Relaxed point defects in Ca3RhSb2 (Pnma)

Each is one defect in a periodic cell, named by the atoms that it adds and removes. Nearby atoms may have rearranged, and its site needn't be the most stable one. Unless it was free, the lattice is the bulk crystal's, which may come from another functional.

One Ca vacancy (Ca35Rh12Sb24), relaxed in r2SCAN+rVV10:
71
Lattice="0 0 12.1951 12.2928 0 12.1951 0 13.0378 24.3902" pbc="T T T"
Rh 1.531 1.086 4.406
Sb 5.89 1.086 9.817
Sb 2.434 3.266 12.085
Sb 9.866 1.086 12.313
Ca 4.659 1.086 12.715
Ca 0.69 1.086 13.705
Ca 0.68 5.431 13.695
Rh 7.686 1.086 13.846
Sb 6.298 3.265 14.56
Ca 3.315 3.301 15.667
Sb 0.118 7.605 15.934
Sb 0.115 3.264 15.953
Rh 1.528 5.435 16.648
Ca 6.848 1.086 16.772
Ca 10.859 1.086 17.744
Sb 3.812 1.086 17.933
Sb 3.732 5.415 18.14
Sb 8.545 3.249 18.476
Ca 1.49 3.173 18.892
Ca 1.426 7.605 18.856
Ca 5.415 3.219 19.79
Ca 5.449 7.605 19.784
Rh 10.75 3.263 19.975
Sb 12.124 1.086 20.654
Ca 8.917 1.086 20.874
Ca 8.965 5.431 20.869
Ca 2.796 5.412 21.885
Ca 2.796 9.799 21.885
Sb 6.004 5.437 22.016
Rh 4.622 3.29 22.733
Rh 4.591 7.605 22.72
Ca 11.67 3.24 22.904
Ca 7.519 3.25 23.818
Ca 7.565 7.605 23.827
Sb 2.413 7.605 24.262
Sb 9.879 5.421 24.503
Ca 4.736 5.432 24.941
Ca 4.736 9.779 24.941
Ca 0.68 9.78 25.89
Rh 7.699 5.443 26.041
Rh 7.699 9.768 26.041
Sb 6.28 7.605 26.768
Ca 9.494 3.264 26.899
Ca 9.486 7.605 26.919
Ca 3.322 7.605 27.941
Ca 3.315 11.909 27.863
Sb 0.115 11.947 28.148
Rh 1.528 9.776 28.844
Ca 6.826 5.426 29.003
Ca 6.826 9.784 29.003
Ca 10.867 5.426 29.948
Ca 10.867 9.785 29.948
Sb 3.732 9.796 30.335
Sb 8.549 7.605 30.658
Ca 1.49 12.038 31.087
Ca 5.415 11.992 31.985
Rh 10.761 7.605 32.165
Sb 12.178 5.42 32.848
Sb 12.178 9.791 32.848
Ca 8.965 9.78 33.064
Sb 6.004 9.774 34.211
Rh 4.622 11.921 34.928
Ca 11.625 7.605 35.08
Ca 11.67 11.971 35.099
Ca 7.519 11.961 36.013
Sb 2.434 11.944 36.475
Sb 9.879 9.789 36.698
Sb 6.298 11.945 38.951
Ca 9.494 11.947 39.094
Sb 8.545 11.962 42.866
Rh 10.75 11.948 44.366

One Rh vacancy (Ca36Rh11Sb24), relaxed in r2SCAN+rVV10:
71
Lattice="0 0 12.1951 12.2928 0 12.1951 0 13.0378 24.3902" pbc="T T T"
Sb 3.785 1.086 5.924
Ca 2.814 1.086 9.651
Sb 6.011 1.086 9.845
Sb 2.392 3.235 12.097
Sb 9.869 1.086 12.31
Ca 4.735 1.086 12.756
Ca 0.556 1.086 13.692
Ca 0.65 5.427 13.718
Rh 7.684 1.086 13.851
Sb 6.262 3.267 14.567
Ca 3.305 3.265 15.786
Sb 0.106 3.278 15.941
Sb 0.15 7.605 15.956
Rh 1.598 5.43 16.669
Ca 6.799 1.086 16.798
Ca 10.833 1.086 17.708
Sb 3.772 5.486 18.159
Sb 8.541 3.265 18.435
Ca 1.449 3.278 18.826
Ca 1.432 7.605 18.86
Ca 5.465 3.245 19.783
Ca 5.501 7.605 19.829
Rh 10.752 3.254 19.923
Sb 12.193 1.086 20.592
Ca 8.968 1.086 20.837
Ca 8.974 5.424 20.855
Ca 2.814 5.432 21.865
Ca 2.814 9.779 21.865
Sb 6.009 5.416 22.039
Rh 4.571 3.253 22.747
Rh 4.596 7.605 22.75
Ca 11.618 3.252 22.856
Ca 7.561 3.258 23.838
Ca 7.557 7.605 23.82
Sb 2.398 7.605 24.27
Sb 9.877 5.431 24.488
Ca 4.712 5.428 24.956
Ca 4.712 9.782 24.956
Ca 0.65 9.784 25.914
Rh 7.692 5.431 26.028
Rh 7.692 9.779 26.028
Sb 6.281 7.605 26.743
Ca 9.472 3.28 26.933
Ca 9.492 7.605 26.899
Ca 3.333 7.605 27.916
Ca 3.305 11.946 27.981
Sb 0.106 11.933 28.136
Rh 1.598 9.781 28.865
Ca 6.832 5.45 28.981
Ca 6.832 9.761 28.981
Ca 10.868 5.437 29.922
Ca 10.868 9.774 29.922
Sb 3.772 9.725 30.354
Sb 8.556 7.605 30.655
Ca 1.449 11.933 31.021
Ca 5.465 11.966 31.978
Rh 10.761 7.605 32.147
Sb 12.181 5.423 32.833
Sb 12.181 9.788 32.833
Ca 8.974 9.787 33.05
Sb 6.009 9.795 34.234
Rh 4.571 11.958 34.943
Ca 11.622 7.605 35.068
Ca 11.618 11.959 35.051
Ca 7.561 11.953 36.033
Sb 2.392 11.976 36.487
Sb 9.877 9.78 36.683
Sb 6.262 11.944 38.957
Ca 9.472 11.931 39.129
Sb 8.541 11.946 42.825
Rh 10.752 11.957 44.313

One Sb vacancy (Ca36Rh12Sb23), relaxed in r2SCAN+rVV10:
71
Lattice="0 0 12.1951 12.2928 0 12.1951 0 13.0378 24.3902" pbc="T T T"
Rh 1.578 1.09 4.462
Sb 3.76 1.113 6.006
Ca 2.914 1.14 9.64
Rh 5.936 1.128 9.919
Sb 2.356 3.272 12.016
Sb 9.897 1.076 12.299
Ca 4.749 1.122 12.659
Ca 0.697 1.107 13.677
Ca 0.683 5.431 13.679
Rh 7.679 1.092 13.766
Sb 6.254 3.264 14.485
Ca 3.334 3.258 15.745
Sb 0.137 3.256 15.931
Sb 0.147 7.605 15.928
Rh 1.576 5.43 16.648
Ca 6.817 1.092 16.741
Ca 10.869 1.082 17.744
Sb 3.757 5.38 18.204
Sb 8.564 3.242 18.398
Ca 1.4 3.259 18.847
Ca 1.438 7.602 18.851
Ca 5.493 7.571 19.808
Ca 5.632 3.116 19.872
Rh 10.736 3.248 19.946
Sb 12.165 1.088 20.664
Ca 8.965 5.427 20.83
Ca 8.842 1.087 20.874
Ca 2.844 9.797 21.785
Ca 2.837 5.426 21.857
Sb 6.036 5.369 22.032
Rh 4.587 7.567 22.724
Ca 11.641 3.265 22.883
Ca 7.582 3.183 23.756
Ca 7.567 7.583 23.815
Sb 2.388 7.666 24.216
Sb 9.886 5.426 24.507
Ca 4.701 5.455 24.925
Ca 4.739 9.77 24.94
Ca 0.677 9.785 25.896
Rh 7.687 5.427 26.009
Rh 7.683 9.781 26.024
Sb 6.271 7.6 26.742
Ca 9.473 3.263 26.9
Ca 9.474 7.604 26.924
Ca 3.352 7.611 27.992
Ca 3.349 11.961 27.96
Sb 0.146 11.968 28.108
Rh 1.567 9.79 28.844
Ca 6.817 5.413 28.964
Ca 6.813 9.794 28.98
Ca 10.875 5.434 29.924
Ca 10.875 9.788 29.917
Sb 3.76 9.805 30.391
Sb 8.557 7.604 30.597
Ca 1.429 11.965 31.048
Rh 10.751 7.608 32.122
Ca 5.548 12.081 32.094
Sb 12.17 5.431 32.841
Sb 12.167 9.788 32.825
Ca 8.965 9.773 33.019
Sb 6.01 9.761 34.229
Rh 4.672 11.998 34.921
Ca 11.608 7.618 35.058
Ca 11.622 11.941 35.057
Ca 7.527 12.024 35.955
Sb 2.451 11.943 36.385
Sb 9.869 9.787 36.699
Sb 6.268 11.963 38.905
Ca 9.474 11.948 39.089
Sb 8.546 11.969 42.818
Rh 10.734 11.967 44.337
